Relaxed crystal structures

SrCoIO6 (P312), relaxed in r2SCAN:
{"group": "P312", "cell": {"a": 5.014, "c": 5.453}, "sites": [["Sr", "1a", 0, 0, 0], ["Co", "1d", "1/3", "2/3", 0.5], ["I", "1f", "2/3", "1/3", 0.5], ["O", "6l", 0.3761, 0.0017, 0.6944]]}

SrBiCo2O6 (C2), relaxed in r2SCAN:
{"group": "C2", "cell": {"a": 5.205, "b": 9.306, "c": 6.166, "beta": 107.31}, "sites": [["Sr", "2b", 0, 0, 0.5], ["Co", "2a", 0, 0.486, 0], ["Co", "2a", 0, 0.1524, 0], ["Bi", "2a", 0, 0.8167, 0], ["O", "4c", 0.25, -0.0115, 0.1806], ["O", "4c", 0.2106, 0.335, 0.1802], ["O", "4c", 0.2213, 0.6357, 0.1734]]}

SrBiCo2O6 (P1), relaxed in r2SCAN:
{"group": "P1", "cell": {"a": 5.328, "b": 5.43, "c": 5.413, "alpha": 93.2, "beta": 119.16, "gamma": 117.36}, "sites": [["Sr", "1a", 0, 0, 0], ["Bi", "1a", 1.0124, 0.4647, 0.5014], ["Co", "1a", 0.5092, 0.2654, 0.7559], ["Co", "1a", 0.5004, 0.7585, 0.253], ["O", "1a", 0.0239, 1.0633, 0.5595], ["O", "1a", 0.4344, 0.4691, 0.4767], ["O", "1a", 0.4438, 0.9675, 0.4809], ["O", "1a", 0.5548, 0.5585, 0.0218], ["O", "1a", 0.566, 0.0801, 0.0455], ["O", "1a", 0.9769, 0.4859, 0.9247]]}

SrCo2ThO6 (P1), relaxed in r2SCAN:
{"group": "P1", "cell": {"a": 5.396, "b": 5.38, "c": 5.437, "alpha": 91.55, "beta": 119.45, "gamma": 119.02}, "sites": [["Sr", "1a", 0, 0, 0], ["Th", "1a", 0.0024, 0.5099, 0.4899], ["Co", "1a", 0.4986, 0.2487, 0.7486], ["Co", "1a", 0.5027, 0.7534, 0.2485], ["O", "1a", 0.0131, 0.9687, 0.5621], ["O", "1a", 0.4028, 0.4577, 0.4726], ["O", "1a", 0.4452, 0.9667, 0.4762], ["O", "1a", 0.5558, 0.5204, 0.0337], ["O", "1a", 0.5983, 0.066, 0.053], ["O", "1a", 0.9875, 0.5079, 0.9076]]}

SrCo2ThO6 (P1), relaxed in r2SCANh:
{"group": "P1", "cell": {"a": 9.42, "b": 7.721, "c": 7.535, "alpha": 90.26, "beta": 113.55, "gamma": 144.79}, "sites": [["Sr", "1a", 0, 0, 0], ["Sr", "1a", 0.9512, 0.4496, 0.507], ["Co", "1a", 0.4745, 0.7227, 0.0085], ["Co", "1a", 0.4791, 0.2288, 0.0074], ["Co", "1a", 0.4819, 0.7312, 0.507], ["Co", "1a", 0.4907, 0.2417, 0.5078], ["Th", "1a", 0.0276, 0.0266, 0.5125], ["Th", "1a", 0.942, 0.4421, 0.0175], ["O", "1a", 0.3952, 0.1064, 0.2159], ["O", "1a", 0.3955, 0.684, 0.2122], ["O", "1a", 0.4019, 0.4083, 0.4522], ["O", "1a", 0.4516, 0.9585, 0.9552], ["O", "1a", 0.5298, 0.7497, 0.7837], ["O", "1a", 0.5356, 0.3145, 0.7824], ["O", "1a", 0.5535, 0.5468, 0.0866], ["O", "1a", 0.571, 0.0632, 0.5899], ["O", "1a", 0.964, 0.1706, 0.7043], ["O", "1a", 0.9672, 0.6851, 0.2769], ["O", "1a", 0.9914, 0.2743, 0.2863], ["O", "1a", 0.9926, 0.7835, 0.7195]]}

SrAcCo2O6 (I-4m2), relaxed in r2SCAN:
{"group": "I-4m2", "cell": {"a": 5.505, "c": 7.573}, "sites": [["Sr", "2a", 0, 0, 0], ["Co", "2c", 0, 0.5, 0.25], ["Co", "2d", 0, 0.5, 0.75], ["Ac", "2b", 0, 0, 0.5], ["O", "4f", 0, 0.5, 0.0041], ["O", "8h", 0.2588, 0.7588, 0.25]]}

SrYCo2O6 (Cm), relaxed in r2SCAN:
{"group": "Cm", "cell": {"a": 9.099, "b": 5.373, "c": 5.437, "beta": 125.37}, "sites": [["Sr", "2a", 0, 0, 0], ["Y", "2a", 0.4978, 0, 0.4779], ["Co", "2a", 0.2487, 0, 0.7507], ["Co", "2a", 0.7497, 0, 0.2493], ["O", "2a", 0.0018, 0, 0.5555], ["O", "2a", 0.4964, 0, 0.9016], ["O", "4b", 0.2047, 0.2686, 0.4563], ["O", "4b", 0.2913, 0.2432, 0.0647]]}
